Relaxed crystal structures

NiRh (I41/amd), relaxed in r2SCAN:
{"group": "I4_1/amd", "origin": 1, "cell": {"a": 3.66, "c": 7.417}, "sites": [["Ni", "4a", 0, 0, 0], ["Rh", "4b", 0, 0, 0.5]]}
